Relaxed surfaces of In5Mg7 (P4/mmm)

Miller indices refer to the conventional cell with roughly a = 4.5 Å, c = 13.2 Å. A slab's termination, or an adsorbate's site, needn't be the most stable one. Unless it was free, the lattice is the bulk crystal's, which may come from another functional.

A (113) slab (25 In and 35 Mg atoms), relaxed in r2SCAN:
60
Lattice="6.4224 0 0 3.2112 16.2901 0 0 0 24.7116" pbc="T T F"
In 6.423 1.614 7.137
In 3.212 1.672 7.081
Mg 1.599 4.345 7.144
Mg 4.822 4.343 7.142
In 6.422 7.015 7.09
In 3.21 7.085 7.088
Mg 4.829 9.719 7.158
Mg 8.01 9.722 7.16
Mg 6.419 12.444 7.153
In 3.206 12.476 7.235
Mg 4.813 15.221 7.181
Mg 8.027 15.222 7.182
In 3.212 5.179 9.724
Mg 1.606 2.447 9.763
Mg 4.817 2.448 9.761
In 6.423 5.187 9.782
Mg 1.606 7.863 9.76
Mg 4.818 7.864 9.761
Mg 3.21 10.583 9.771
In 6.423 10.589 9.784
Mg 4.816 13.31 9.787
Mg 8.024 13.31 9.788
In 3.209 16.045 9.79
In 6.42 16.043 9.777
In 3.214 3.29 12.348
In 6.423 3.271 12.34
Mg 1.606 0.549 12.356
Mg 4.817 0.549 12.356
Mg 1.611 5.983 12.351
Mg 4.813 5.986 12.35
In 3.211 8.694 12.356
Mg 6.422 8.694 12.356
Mg 4.811 11.405 12.361
Mg 8.032 11.402 12.361
In 3.208 14.098 12.364
In 6.422 14.117 12.372
In 3.213 1.343 14.922
In 6.425 1.345 14.934
Mg 1.607 4.078 14.925
Mg 4.82 4.079 14.924
Mg 3.212 6.805 14.941
In 6.422 6.799 14.927
In 6.422 12.201 14.929
Mg 4.817 14.942 14.949
Mg 4.816 9.525 14.952
Mg 8.027 9.524 14.951
In 3.21 12.209 14.987
Mg 8.028 14.94 14.95
Mg 1.609 2.168 17.53
Mg 4.818 2.166 17.529
In 3.216 4.912 17.477
Mg 6.425 4.944 17.559
Mg 1.593 7.67 17.554
Mg 4.835 7.666 17.552
In 3.212 10.303 17.624
In 6.422 10.373 17.621
Mg 4.824 13.043 17.568
Mg 8.023 13.045 17.57
In 3.211 15.716 17.63
In 6.422 15.774 17.575

A (100) slab (15 In and 21 Mg atoms), relaxed in r2SCAN with the first 12 atoms held:
36
Lattice="4.5413 0 0 0 13.1363 0 0 0 25.6933" pbc="T T F"
Mg 2.271 0 11.711
Mg 0 2.178 11.711
In 2.271 4.37 11.711
Mg 0 6.568 11.711
In 2.271 8.766 11.711
Mg 0 10.958 11.711
In 0 0 13.982
Mg 2.271 2.178 13.982
In 0 4.39 13.982
Mg 2.271 6.568 13.982
In 0 8.746 13.982
Mg 2.271 10.958 13.982
In 2.271 4.399 7.007
In 2.271 8.737 7.007
Mg 0 6.568 7.102
Mg 0 2.31 7.207
Mg 0 10.827 7.207
Mg 2.271 0 7.315
Mg 2.271 2.272 9.446
In 0 4.426 9.411
Mg 2.271 6.568 9.399
In 0 8.711 9.411
Mg 2.271 10.865 9.446
In 0 0 9.452
Mg 2.271 0 16.232
Mg 0 2.263 16.255
In 2.271 4.382 16.309
Mg 0 6.568 16.291
In 2.271 8.754 16.309
Mg 0 10.874 16.255
In 0 0 18.363
Mg 2.271 2.168 18.543
Mg 2.271 10.968 18.543
Mg 2.271 6.568 18.585
In 0 4.368 18.666
In 0 8.769 18.666

A (313) slab (40 In and 56 Mg atoms), relaxed in r2SCAN:
96
Lattice="13.8992 0 0 -1.4838 14.284 0 0 0 23.8992" pbc="T T F"
In 8.087 0.877 7.062
In 3.292 3.28 7.14
In 7.479 7.99 7.134
In 2.557 10.304 7.115
Mg 5.534 5.558 7.237
Mg 4.707 12.754 7.215
Mg 10.404 3.201 7.314
Mg 0.574 7.938 7.3
Mg 1.364 0.934 7.364
In 12.282 5.751 7.441
Mg 9.469 10.47 7.418
Mg 11.519 12.86 7.474
Mg 8.611 13.306 8.236
Mg 5.323 1.326 8.258
Mg 4.637 8.408 8.349
In 1.871 13.118 8.341
In 7.548 3.593 8.356
Mg 0.507 3.793 8.409
In 2.684 6.018 8.397
Mg 9.44 6.05 8.371
In 6.665 10.754 8.361
In 12.425 1.331 8.63
Mg 11.616 8.447 8.613
Mg -0.143 10.789 8.56
Mg 9.56 1.688 9.871
In 2.74 1.761 9.947
Mg 4.753 4.079 9.889
In 6.768 6.5 9.895
Mg 8.818 8.801 9.948
Mg 3.962 11.193 9.862
In 6.029 13.658 9.866
Mg 11.681 4.133 9.999
Mg -0.09 6.481 10.016
In 1.965 8.849 9.952
In 11.015 11.191 10.045
Mg -0.773 13.603 10.011
Mg 8.073 11.665 11.094
In 6.746 2.136 11.163
Mg 8.792 4.518 11.159
Mg 3.969 6.899 11.227
In 6.015 9.288 11.181
Mg 3.226 14.044 11.176
Mg 10.204 14.014 11.164
Mg -0.077 2.169 11.252
In 1.928 4.535 11.251
In 10.913 6.904 11.305
Mg -0.852 9.297 11.338
In 1.231 11.669 11.287
Mg 8.816 0.193 12.562
In 10.95 2.586 12.594
In 6.036 4.955 12.648
Mg 8.041 7.322 12.647
In 5.249 12.106 12.612
In 1.949 0.202 12.718
Mg 3.995 2.591 12.672
Mg 13.071 4.972 12.74
In 1.218 7.354 12.736
Mg 3.254 9.73 12.723
Mg 10.175 9.761 12.735
Mg 12.306 12.109 12.805
In 5.999 0.641 13.947
Mg 8.054 3.009 13.883
Mg 10.182 5.357 13.9
Mg 7.253 10.171 13.888
In 9.365 12.583 13.854
Mg 13.045 0.689 13.951
In 1.196 2.99 14.004
Mg 3.211 5.411 14.01
In 5.224 7.729 13.952
Mg 12.303 7.802 14.028
In 0.451 10.116 14.034
Mg 2.518 12.581 14.037
Mg 10.247 1.044 15.287
In 9.438 8.159 15.269
Mg 6.623 12.985 15.34
Mg 3.327 1.083 15.55
Mg 12.423 3.44 15.528
In 5.28 3.472 15.502
Mg 7.457 5.698 15.49
In 0.416 5.897 15.543
In -0.185 13.02 15.538
Mg 2.641 8.164 15.641
In 4.609 10.656 15.558
Mg 11.768 10.468 15.663
Mg 8.861 10.914 16.426
In 9.582 3.74 16.458
Mg 6.6 8.556 16.536
Mg 10.91 13.304 16.481
Mg 7.39 1.552 16.6
Mg 11.459 6.29 16.585
Mg 2.43 3.932 16.662
Mg 1.774 11.02 16.685
In 0.485 1.5 16.765
In 4.672 6.21 16.759
In -0.123 8.613 16.837
In 3.923 13.471 16.784

A (301) slab (35 In and 49 Mg atoms), relaxed in r2SCAN with the first 32 atoms held:
84
Lattice="4.5413 0 0 0 39.6698 0 0 0 24.6174" pbc="T T F"
Mg 0 10.626 10.431
In 0 30.461 10.431
Mg 2.271 12.79 10.68
Mg 2.271 32.625 10.68
Mg 0 14.954 10.93
In 0 34.788 10.93
In 2.271 17.131 11.18
Mg 2.271 36.986 11.183
Mg 0 19.315 11.432
In 0 39.15 11.432
Mg 2.271 1.644 11.681
In 2.271 21.499 11.684
In 0 3.842 11.935
Mg 0 23.676 11.935
Mg 2.271 6.005 12.184
Mg 2.271 25.84 12.184
In 0 8.169 12.433
Mg 0 28.004 12.433
Mg 2.271 10.366 12.687
In 2.271 30.181 12.684
In 0 12.53 12.936
Mg 0 32.365 12.936
Mg 2.271 14.694 13.185
In 2.271 34.549 13.188
In 0 16.891 13.439
Mg 0 36.726 13.439
Mg 2.271 19.055 13.688
Mg 2.271 38.89 13.688
Mg 0 1.384 13.937
In 0 21.219 13.937
In 2.271 3.561 14.188
Mg 2.271 23.416 14.19
Mg 2.271 2.392 7.323
In 2.271 22.097 7.263
In 0 4.439 7.398
Mg 0 24.132 7.546
Mg 2.271 6.556 7.641
In 0 8.752 7.826
Mg 2.271 26.366 7.791
Mg 0 28.658 7.947
Mg 2.271 10.94 8.145
In 2.271 30.718 8.077
Mg 0 32.846 8.422
In 0 13.058 8.523
Mg 2.271 15.205 8.642
In 2.271 35.06 8.583
In 0 17.352 8.805
Mg 0 37.119 8.94
Mg 2.271 19.468 9.001
Mg 2.271 39.401 9.068
Mg 0 1.935 9.425
In 0 21.635 9.36
In 2.271 4.179 9.746
Mg 2.271 23.916 9.769
Mg 0 6.345 9.917
In 0 26.128 9.993
In 2.271 8.524 10.133
Mg 2.271 28.335 10.186
Mg 0 5.716 14.464
In 0 25.605 14.462
In 2.271 7.849 14.699
Mg 2.271 27.793 14.694
Mg 0 9.966 14.83
In 0 29.945 14.841
Mg 2.271 12.323 15.173
Mg 2.271 32.184 15.18
Mg 0 14.602 15.602
In 0 34.312 15.653
Mg 2.271 36.503 15.729
In 2.271 16.674 15.807
In 0 38.652 15.846
Mg 0 18.809 15.935
Mg 2.271 1.116 16.21
In 2.271 20.971 16.255
Mg 0 23.063 16.394
In 0 3.279 16.554
Mg 2.271 25.355 16.65
Mg 2.271 5.427 16.741
In 0 7.593 17.042
Mg 0 27.692 16.958
Mg 2.271 9.815 17.073
In 0 11.923 17.083
In 2.271 29.721 17.211
Mg 0 31.714 17.269

A (213) slab (30 In and 42 Mg atoms), relaxed in r2SCAN with the first 24 atoms held:
72
Lattice="10.1547 0 0 -2.0309 14.4805 0 0 0 24.4829" pbc="T T F"
Mg 9.139 1.442 10.855
Mg 7.108 3.845 10.86
Mg 5.077 6.248 10.864
In 3.046 8.664 10.863
Mg 1.015 11.086 10.86
In -1.015 13.507 10.856
Mg 2.031 1.87 11.776
In 0 4.273 11.781
Mg 8.124 6.676 11.786
In 6.093 9.11 11.776
Mg 4.062 11.513 11.781
In 2.031 13.916 11.786
Mg 5.077 2.297 12.697
Mg 3.046 4.7 12.702
Mg 1.015 7.103 12.707
In -1.015 9.519 12.706
Mg 7.108 11.94 12.702
In 5.077 14.362 12.698
In 0 0.29 13.628
Mg 8.124 2.724 13.618
In 6.093 5.127 13.623
Mg 4.062 7.53 13.628
In 2.031 9.964 13.618
Mg 0 12.367 13.623
In 1.015 7.008 7.108
In 7.156 11.857 7.132
Mg 3.175 4.773 7.299
Mg -1.041 9.385 7.302
Mg 5.168 14.18 7.334
Mg 5.241 2.343 7.352
Mg 0.018 0.17 8.092
Mg 6.125 5.128 8.079
In 4.049 7.561 8.09
Mg 2.009 9.831 8.087
In -0.03 12.238 8.092
In 8.156 2.584 8.164
Mg 5.086 10.297 8.832
In 3.005 12.657 8.834
Mg 1.012 3.045 8.928
Mg 9.15 5.465 8.909
In 7.069 7.83 8.942
Mg 3.071 0.572 8.974
Mg 6.09 0.953 9.994
In 4.033 3.423 9.996
Mg 2.006 5.875 9.951
In 0.021 8.219 9.968
Mg 8.098 10.646 9.976
In 6.126 12.997 9.987
In 3.032 0.795 14.496
Mg 1.03 3.104 14.518
Mg 9.15 5.545 14.493
Mg 7.119 8.006 14.484
In 5.05 10.425 14.513
Mg 3.075 12.801 14.517
In 2.052 5.969 15.451
In 6.113 1.112 15.582
Mg 4.02 3.481 15.636
Mg -0.06 8.352 15.618
In 8.146 10.844 15.633
Mg 6.089 13.196 15.59
In 9.177 1.534 16.387
Mg 7.09 3.869 16.375
Mg 5.023 6.313 16.389
Mg 3.03 8.798 16.371
In 1.057 11.18 16.374
Mg -0.99 13.621 16.396
In 7.972 6.67 17.117
Mg 0.023 4.387 17.163
Mg 6.095 9.209 17.185
Mg 2.014 14.035 17.188
In 2.009 1.906 17.4
In 4.062 11.599 17.374

A (214) slab (35 In and 49 Mg atoms), relaxed in r2SCAN with the first 32 atoms held:
84
Lattice="10.1547 0 0 4.0619 15.4453 0 0 0 26.1494" pbc="T T F"
Mg 9.139 6.125 10.925
In 6.093 13.848 10.925
Mg 1.015 3.739 11.206
Mg 8.124 11.461 11.206
Mg 3.046 1.352 11.488
In 10.155 9.075 11.488
Mg 2.031 6.659 11.788
In 9.139 14.399 11.778
In 4.062 4.273 12.07
Mg 11.17 11.996 12.07
Mg 6.093 1.886 12.352
In 3.046 9.592 12.363
Mg 5.077 7.193 12.652
In 12.186 14.916 12.652
Mg 7.108 4.807 12.934
Mg 4.062 12.53 12.934
Mg 9.139 2.42 13.216
In 6.093 10.143 13.216
In 1.015 0.022 13.505
Mg 8.124 7.728 13.516
In 10.155 5.341 13.797
Mg 7.108 13.064 13.797
Mg 2.031 2.955 14.079
In 9.139 10.66 14.09
In 4.062 0.539 14.379
Mg 11.17 8.262 14.379
Mg 3.046 5.875 14.661
Mg 10.155 13.598 14.661
Mg 5.077 3.489 14.943
In 12.186 11.211 14.943
In 7.108 1.09 15.232
Mg 4.062 8.796 15.243
In 5.15 6.404 7.191
Mg 12.317 14.155 7.391
In 4.073 11.851 7.484
Mg 7.239 4.237 7.599
Mg 9.164 1.72 7.776
Mg 5.998 9.393 7.807
In 8.103 7.112 8.046
Mg 5.101 14.729 8.081
Mg 10.186 4.635 8.312
In 7.056 12.318 8.312
Mg 9.081 9.916 8.633
In 2.019 2.171 8.697
In 11.141 7.512 8.844
Mg 8.113 15.201 8.891
In 10.122 12.795 9.014
Mg 3.04 5.148 9.078
Mg 12.174 10.437 9.309
Mg 5.032 2.742 9.396
Mg 7.068 0.298 9.734
In 4.028 8.037 9.684
Mg 6.061 5.65 10.115
In 13.252 13.308 10.174
In 8.099 3.187 10.382
Mg 5.059 10.916 10.39
Mg 10.137 0.817 10.667
In 7.107 8.527 10.71
In 6.127 6.397 15.524
Mg 13.217 14.091 15.513
In 5.056 11.745 15.744
Mg 8.16 3.974 15.771
In 10.108 1.551 15.978
Mg 7.107 9.383 15.965
Mg 6.158 14.596 16.4
Mg 9.235 6.861 16.46
Mg 11.201 4.409 16.816
In 8.154 12.284 16.817
In 3.085 2.064 17.106
Mg 10.074 9.833 17.12
In 2.043 7.419 17.193
Mg 9.166 15.136 17.266
Mg 4.063 4.924 17.555
In 11.214 12.736 17.584
Mg 3.004 10.403 17.803
In 6.112 2.536 17.864
Mg 8.094 0.16 18.086
Mg 4.896 7.849 18.103
Mg 7.094 5.392 18.373
Mg 6.056 10.826 18.502
In 4.161 13.283 18.459
In 9.135 3.063 18.648
In 7.755 8.272 18.642
Mg 0.89 0.761 18.744

A (301) slab (35 In and 49 Mg atoms), relaxed in r2SCAN with the first 36 atoms held:
84
Lattice="4.5413 0 0 0 39.6698 0 0 0 26.6199" pbc="T T F"
Mg 0 1.384 11.179
In 0 21.219 11.179
In 2.271 3.561 11.43
Mg 2.271 23.416 11.432
Mg 0 5.745 11.681
In 0 25.58 11.681
In 2.271 7.929 11.933
Mg 2.271 27.744 11.931
Mg 0 10.106 12.184
In 0 29.941 12.184
Mg 2.271 12.27 12.433
Mg 2.271 32.105 12.433
Mg 0 14.434 12.683
In 0 34.269 12.683
In 2.271 16.611 12.934
Mg 2.271 36.466 12.936
Mg 0 18.795 13.185
In 0 38.63 13.185
Mg 2.271 1.124 13.435
In 2.271 20.979 13.437
In 0 3.322 13.688
Mg 0 23.156 13.688
Mg 2.271 5.485 13.937
Mg 2.271 25.32 13.937
In 0 7.649 14.187
Mg 0 27.484 14.187
Mg 2.271 9.847 14.44
In 2.271 29.661 14.437
In 0 12.01 14.689
Mg 0 31.845 14.689
Mg 2.271 14.174 14.938
In 2.271 34.029 14.941
In 0 16.372 15.192
Mg 0 36.206 15.192
Mg 2.271 18.535 15.441
Mg 2.271 38.37 15.441
In 2.271 8.363 7.334
Mg 0 6.26 7.395
Mg 0 10.44 7.673
Mg 2.271 12.787 8.017
Mg 0 15.078 8.204
In 2.271 17.173 8.315
Mg 0 19.362 8.638
In 2.271 21.514 8.794
In 0 3.813 9.234
Mg 0 23.547 9.163
Mg 2.271 5.952 9.475
Mg 2.271 25.839 9.468
In 0 8.158 9.736
Mg 0 28.12 9.704
In 2.271 30.203 9.831
Mg 2.271 10.313 9.907
In 0 12.515 10.157
Mg 0 32.365 10.177
In 2.271 34.536 10.313
Mg 2.271 14.78 10.424
In 0 16.933 10.658
Mg 0 36.577 10.675
Mg 2.271 19.077 10.901
Mg 2.271 38.816 10.974
Mg 0 0.969 15.697
In 0 20.712 15.789
In 2.271 3.064 15.993
Mg 2.271 22.877 15.959
In 0 25.083 16.08
Mg 0 5.231 16.243
In 2.271 7.403 16.529
Mg 2.271 27.257 16.467
Mg 0 9.499 16.687
Mg 2.271 11.719 16.834
In 0 29.406 16.829
Mg 2.271 31.574 16.952
Mg 0 13.981 17.11
In 0 33.73 17.308
In 2.271 16.062 17.413
Mg 2.271 35.927 17.447
In 0 38.16 17.53
Mg 2.271 0.627 17.948
In 0 2.811 18.334
Mg 2.271 4.956 18.531
In 0 7.126 18.873
Mg 2.271 9.399 18.99
In 0 11.533 18.99
Mg 2.271 13.572 19.2

A (101) slab (30 In and 42 Mg atoms), relaxed in r2SCAN:
72
Lattice="9.0826 0 0 0 13.8992 0 0 0 27.2162" pbc="T T F"
Mg 0 5.617 7.456
In 0 12.315 7.645
In 2.282 7.472 7.925
In 6.8 7.472 7.925
Mg 2.095 0.583 7.993
Mg 6.988 0.583 7.993
In 4.541 2.401 8.292
In 0 2.765 8.437
Mg 0 9.45 8.494
Mg 4.541 9.368 8.608
Mg 2.487 4.577 9.043
Mg 6.596 4.577 9.043
Mg 2.296 11.603 9.358
Mg 6.787 11.603 9.358
In 4.541 6.65 9.966
Mg 4.541 13.759 9.998
In 0 6.84 10.181
Mg 0 13.879 10.231
In 2.294 1.968 10.728
In 6.788 1.968 10.728
Mg 2.283 8.817 10.784
Mg 6.799 8.817 10.784
Mg 0 4 11.338
Mg 4.541 3.911 11.364
In 4.541 10.94 11.387
In 0 10.954 11.464
In 2.279 6.025 12.164
In 6.803 6.025 12.164
Mg 2.303 13.038 12.19
Mg 6.779 13.038 12.19
Mg 0 8.146 12.929
Mg 4.541 8.08 12.9
In 4.541 1.193 12.953
In 0 1.261 12.955
Mg 2.271 3.24 13.608
Mg 6.812 3.24 13.608
Mg 2.271 10.19 13.608
Mg 6.812 10.19 13.608
In 4.541 5.219 14.261
In 0 5.287 14.263
Mg 4.541 12.233 14.287
Mg 0 12.3 14.316
Mg 2.238 7.341 15.026
Mg 6.844 7.341 15.026
In 2.262 0.455 15.052
In 6.821 0.455 15.052
In 0 9.44 15.83
In 4.541 9.425 15.752
Mg 4.541 2.48 15.879
Mg 0 2.57 15.852
Mg 2.258 11.562 16.432
Mg 6.825 11.562 16.432
In 2.247 4.512 16.488
In 6.836 4.512 16.488
Mg 4.541 6.5 16.986
In 4.541 13.54 17.035
Mg 0 6.62 17.218
In 0 13.729 17.25
Mg 2.245 8.776 17.859
Mg 6.837 8.776 17.859
Mg 2.054 1.903 18.173
Mg 7.028 1.903 18.173
Mg 0 11.011 18.608
Mg 4.541 10.929 18.722
In 4.541 3.716 18.78
In 0 4.079 18.924
Mg 2.447 5.897 19.224
Mg 6.636 5.897 19.224
In 2.259 12.907 19.291
In 6.823 12.907 19.291
In 4.541 8.064 19.571
Mg 4.541 0.864 19.76

A (201) slab (25 In and 35 Mg atoms), relaxed in r2SCAN with the first 22 atoms held:
60
Lattice="4.5413 0 0 0 26.6622 0 0 0 25.5274" pbc="T T F"
Mg 0 0.986 10.897
Mg 2.271 14.317 10.897
In 2.271 3.146 11.271
In 0 16.497 11.274
Mg 0 5.312 11.645
Mg 2.271 18.643 11.645
In 2.271 7.478 12.019
In 0 20.789 12.016
Mg 0 9.638 12.393
Mg 2.271 22.969 12.393
Mg 2.271 11.784 12.764
In 0 25.115 12.764
Mg 2.271 0.599 13.135
Mg 0 13.93 13.135
In 0 2.779 13.511
In 2.271 16.09 13.508
Mg 2.271 4.925 13.882
Mg 0 18.256 13.882
In 0 7.071 14.253
In 2.271 20.422 14.257
Mg 2.271 9.251 14.63
Mg 0 22.582 14.63
Mg 0 6.196 7.371
In 2.271 8.183 7.525
In 0 21.614 7.624
Mg 0 10.196 7.905
Mg 2.271 23.752 7.98
Mg 2.271 12.511 8.337
In 0 25.842 8.446
Mg 2.271 1.362 8.646
Mg 0 14.781 8.714
In 0 3.522 8.866
In 2.271 16.82 8.98
Mg 0 18.932 9.206
Mg 2.271 5.6 9.407
In 2.271 21.138 9.724
In 0 7.838 9.889
Mg 2.271 9.975 10.15
Mg 0 23.316 10.234
In 0 12.146 10.5
Mg 2.271 25.503 10.553
In 0 11.38 14.958
Mg 2.271 24.758 15.024
Mg 2.271 13.568 15.3
Mg 0 0.277 15.391
In 2.271 2.349 15.656
In 0 15.803 15.812
Mg 0 4.638 16.139
Mg 2.271 17.935 16.285
In 0 20.069 16.538
In 2.271 6.721 16.645
Mg 0 8.778 16.832
Mg 2.271 22.228 16.876
In 0 24.389 17.114
Mg 2.271 11.049 17.152
Mg 0 13.228 17.509
Mg 2.271 26.589 17.635
In 2.271 15.239 17.923
In 0 2.051 18.023
Mg 2.271 4.027 18.171

A (201) slab (25 In and 35 Mg atoms), relaxed in r2SCAN with the first 24 atoms held:
60
Lattice="4.5413 0 0 0 26.6622 0 0 0 25.1564" pbc="T T F"
Mg 2.271 12.558 10.526
In 0 25.889 10.526
Mg 2.271 1.373 10.897
Mg 0 14.704 10.897
In 0 3.553 11.274
In 2.271 16.864 11.271
Mg 2.271 5.699 11.645
Mg 0 19.03 11.645
In 0 7.845 12.016
In 2.271 21.196 12.019
Mg 2.271 10.025 12.393
Mg 0 23.356 12.393
In 0 12.171 12.764
Mg 2.271 25.502 12.764
Mg 0 0.986 13.135
Mg 2.271 14.317 13.135
In 2.271 3.146 13.508
In 0 16.497 13.511
Mg 0 5.312 13.882
Mg 2.271 18.643 13.882
In 2.271 7.478 14.257
In 0 20.789 14.253
Mg 0 9.638 14.63
Mg 2.271 22.969 14.63
Mg 2.271 6.584 7.367
Mg 0 19.917 7.371
In 0 8.586 7.486
In 2.271 21.911 7.502
Mg 2.271 10.747 7.895
Mg 0 23.927 7.903
Mg 2.271 26.216 8.344
In 0 12.899 8.433
Mg 2.271 15.054 8.649
Mg 0 1.831 8.715
In 2.271 3.91 8.915
In 0 17.245 8.911
Mg 0 6.02 9.409
Mg 2.271 19.352 9.419
In 2.271 8.294 9.845
In 0 21.563 9.874
Mg 0 10.361 10.14
Mg 2.271 23.69 10.146
Mg 2.271 11.78 14.978
In 0 25.11 14.958
Mg 2.271 0.627 15.293
Mg 0 13.963 15.288
In 0 2.88 15.782
In 2.271 16.168 15.768
Mg 2.271 5.045 16.305
Mg 0 18.397 16.328
In 0 7.136 16.569
In 2.271 20.485 16.57
Mg 0 22.489 16.829
Mg 2.271 9.243 16.89
In 0 11.442 17.102
Mg 2.271 24.764 17.142
Mg 0 0.31 17.491
Mg 2.271 13.562 17.534
In 2.271 2.336 17.895
In 0 15.702 17.862

A (312) slab (40 In and 56 Mg atoms), relaxed in r2SCAN with the first 38 atoms held:
96
Lattice="14.6222 0 0 -5.6417 13.2063 0 0 0 26.5013" pbc="T T F"
In 1.105 5.157 11.146
In -1.698 11.768 11.15
Mg -0.159 2.275 11.379
Mg -2.98 8.878 11.379
In 10.391 6.001 11.615
Mg 7.57 12.604 11.615
Mg 9.14 3.124 11.851
Mg 6.319 9.727 11.851
In 7.857 0.233 12.08
In 5.055 6.844 12.085
Mg 3.785 3.959 12.317
Mg 0.964 10.563 12.317
In 2.515 1.075 12.549
In -0.287 7.686 12.553
Mg -1.569 4.795 12.782
Mg -4.39 11.398 12.782
In 11.801 1.918 13.018
Mg 8.981 8.521 13.018
Mg 7.729 5.644 13.254
Mg 4.908 12.247 13.254
In 6.465 2.762 13.488
In 3.626 9.357 13.483
Mg 2.375 6.48 13.72
Mg -0.446 13.083 13.72
In 1.123 3.603 13.956
In -1.716 10.199 13.951
Mg -0.159 0.713 14.185
Mg -2.98 7.316 14.185
Mg 10.391 4.439 14.421
In 7.57 11.042 14.421
Mg 9.14 1.562 14.657
Mg 6.319 8.165 14.657
In 5.036 5.275 14.886
In 2.234 11.886 14.891
Mg 3.785 2.398 15.122
Mg 0.964 9.001 15.122
In -0.305 6.116 15.354
In -3.108 12.727 15.359
Mg 1.193 1.184 7.471
Mg 8.828 11.597 7.689
Mg 7.548 8.741 7.819
In 6.475 5.855 7.864
In 3.956 0.125 8.25
Mg 5.304 3.021 8.212
In 0.983 6.66 8.384
Mg -0.136 3.817 8.597
Mg -2.906 10.531 8.623
In 13.154 0.931 8.907
Mg 10.286 7.629 8.867
Mg 8.997 4.673 9.074
Mg 6.167 11.218 9.067
In 7.894 1.775 9.22
In 4.976 8.328 9.295
Mg 3.718 5.548 9.377
Mg 0.919 12.107 9.478
In 2.583 2.693 9.616
In -0.34 9.161 9.619
Mg -1.634 6.316 9.956
Mg -4.328 12.953 10.104
Mg 11.75 3.413 10.159
Mg 10.435 0.543 10.349
In 8.953 10.069 10.337
Mg 7.667 7.16 10.51
In 3.585 10.904 10.558
In 6.438 4.316 10.738
Mg 2.355 8.064 10.83
Mg 5.188 1.412 10.923
Mg 13.128 3.276 15.563
Mg 10.301 9.807 15.642
Mg 11.83 0.343 15.729
In 8.981 6.965 15.817
Mg 4.855 10.666 15.964
Mg 7.811 4.071 16.224
In 3.614 7.834 16.235
Mg 2.359 4.981 16.412
In 6.472 1.264 16.475
Mg -0.336 11.607 16.646
In 1.042 2.05 16.92
In -1.65 8.704 16.914
Mg 11.669 5.779 17.016
In 10.493 2.852 17.061
Mg 8.972 12.368 17.083
Mg 7.657 9.458 17.212
Mg 6.313 6.612 17.428
Mg 3.535 13.186 17.444
In 5.098 3.804 17.703
In 2.202 10.296 17.792
Mg 3.705 0.906 17.911
Mg 0.941 7.39 17.958
In -3.016 11.201 18.093
Mg 12.943 1.654 18.286
In -0.391 4.584 18.258
In 6.24 11.928 18.356
Mg 4.899 9.166 18.709
Mg 2.397 3.66 19.099
In 3.669 6.401 19.087

A (302) slab (35 In and 49 Mg atoms), relaxed in r2SCAN with the first 32 atoms held:
84
Lattice="4.5413 0 0 0 40.4421 0 0 0 24.425" pbc="T T F"
Mg 2.271 5.38 10.369
In 0 25.602 10.369
In 2.271 16.549 10.612
Mg 0 36.79 10.617
In 0 7.503 10.858
Mg 2.271 27.724 10.858
Mg 0 18.691 11.106
Mg 2.271 38.912 11.106
Mg 2.271 9.659 11.355
In 0 29.88 11.355
Mg 0 0.592 11.595
In 2.271 20.833 11.6
In 0 11.781 11.844
Mg 2.271 32.002 11.844
In 2.271 2.728 12.088
Mg 0 22.969 12.092
Mg 2.271 13.903 12.333
In 0 34.124 12.333
Mg 0 4.871 12.581
Mg 2.271 25.092 12.581
In 0 16.059 12.83
Mg 2.271 36.28 12.83
In 2.271 7.013 13.075
Mg 0 27.214 13.07
Mg 2.271 18.181 13.319
In 0 38.402 13.319
Mg 0 9.149 13.567
In 2.271 29.35 13.563
Mg 2.271 0.083 13.808
In 0 20.303 13.808
Mg 2.271 11.271 14.056
Mg 0 31.492 14.056
In 2.271 21.866 7.188
Mg 0 1.648 7.4
Mg 2.271 33.113 7.616
In 2.271 3.688 7.65
In 0 12.808 7.753
Mg 0 23.866 7.753
In 0 35.108 7.868
Mg 2.271 14.882 8.009
Mg 0 5.82 8.134
Mg 2.271 26.038 8.23
In 0 17.032 8.337
Mg 2.271 37.239 8.375
In 2.271 7.985 8.595
Mg 2.271 19.141 8.731
Mg 0 28.312 8.693
In 0 39.421 8.927
Mg 0 10.018 8.957
In 2.271 30.368 8.988
In 0 21.231 9.317
Mg 2.271 1.051 9.401
Mg 2.271 12.217 9.637
Mg 0 32.445 9.633
In 0 3.288 9.926
Mg 2.271 23.415 9.929
Mg 0 14.483 10.228
In 2.271 34.703 10.178
In 0 2.235 14.209
Mg 2.271 22.42 14.215
Mg 0 13.452 14.48
In 2.271 33.6 14.468
Mg 2.271 4.445 14.796
In 0 24.658 14.765
Mg 0 35.764 15.035
In 2.271 15.56 15.082
Mg 2.271 26.87 15.404
In 0 6.487 15.472
Mg 2.271 37.914 15.603
Mg 0 17.73 15.691
Mg 2.271 8.646 15.799
In 0 28.932 15.879
Mg 0 40.229 16.029
In 0 10.833 16.134
In 2.271 19.864 16.086
Mg 2.271 31.064 16.301
Mg 0 21.914 16.391
In 2.271 1.753 16.539
Mg 2.271 12.899 16.7
Mg 2.271 24.125 16.735
Mg 0 3.738 16.807
In 0 33.102 16.794
Mg 2.271 35.087 17.08
In 0 15.027 17.214
